Relaxed crystal structures

Ni3GeSb (Pnma), relaxed in r2SCAN:
{"group": "Pnma", "cell": {"a": 6.676, "b": 5.155, "c": 8.036}, "sites": [["Ni", "8d", 0.2533, 0.0002, 0.1062], ["Ni", "4c", 0.9054, 0.25, 0.1472], ["Ge", "4c", 0.5582, 0.25, 0.0911], ["Sb", "4c", 0.5892, 0.25, 0.6411]]}

Ni6Ge3Sb (Pmc21), relaxed in r2SCAN:
{"group": "Pmc2_1", "cell": {"a": 5.057, "b": 7.844, "c": 6.637}, "sites": [["Ni", "4c", 0.7538, 0.8539, 0.252], ["Ni", "2a", 0, 0.8893, 0.9076], ["Ge", "2a", 0, 0.8347, 0.5586], ["Sb", "2b", 0.5, 0.8897, 0.9063], ["Ni", "4c", 0.7545, 0.3723, 0.2533], ["Ni", "2b", 0.5, 0.3902, 0.5935], ["Ge", "2b", 0.5, 0.3482, 0.9413], ["Ge", "2a", 0, 0.3873, 0.5898]]}

Ni6Ge3Sb (C2), relaxed in r2SCAN:
{"group": "C2", "cell": {"a": 11.607, "b": 6.684, "c": 10.155, "beta": 90.07}, "sites": [["Ge", "2a", 0, 0.355, 0], ["Ge", "4c", 0.3506, 0.3154, -0.0008], ["Ni", "4c", 0.3304, 0.6631, 0.0002], ["Ge", "4c", 0.3325, 0.6388, 0.2421], ["Ge", "4c", 0.6801, 0.6779, 0.2417], ["Ge", "4c", 0.9816, 0.6841, 0.2431], ["Ni", "4c", 0.664, 0.3295, 0.2458], ["Ni", "4c", -0.0002, 0.336, 0.2478], ["Sb", "2b", 0, 0.3346, 0.5], ["Sb", "4c", 0.3348, 0.3304, 0.5036], ["Ni", "4c", -0.0041, -0.0063, 0.1238], ["Ni", "4c", 0.3374, 0.0059, 0.1239], ["Ni", "4c", 0.6636, -0.0031, 0.1236], ["Ni", "4c", -0.0094, -0.003, 0.3719], ["Ni", "4c", 0.3321, 0.0121, 0.3719], ["Ni", "4c", 0.6769, -0.0146, 0.3714]]}

Ni6Ge3Sb (Amm2), relaxed in r2SCAN:
{"group": "Amm2", "cell": {"a": 10.145, "b": 11.554, "c": 6.715}, "sites": [["Ge", "2a", 0, 0, 0.365], ["Ge", "4d", 0, 0.3422, 0.2979], ["Ni", "4d", 0, 0.3433, 0.649], ["Ge", "4c", 0.2415, 0, 0.6057], ["Ge", "8f", 0.2413, 0.3482, 0.6558], ["Ni", "8f", 0.2486, 0.3347, 0.3065], ["Sb", "2b", 0.5, 0, 0.3115], ["Sb", "4e", 0.5, 0.3347, 0.3072], ["Ni", "4c", 0.1241, 0, -0.0415], ["Ni", "8f", 0.1239, 0.333, -0.0195], ["Ni", "4c", 0.3712, 0, -0.0066], ["Ni", "8f", 0.3714, 0.3373, 0.9672]]}
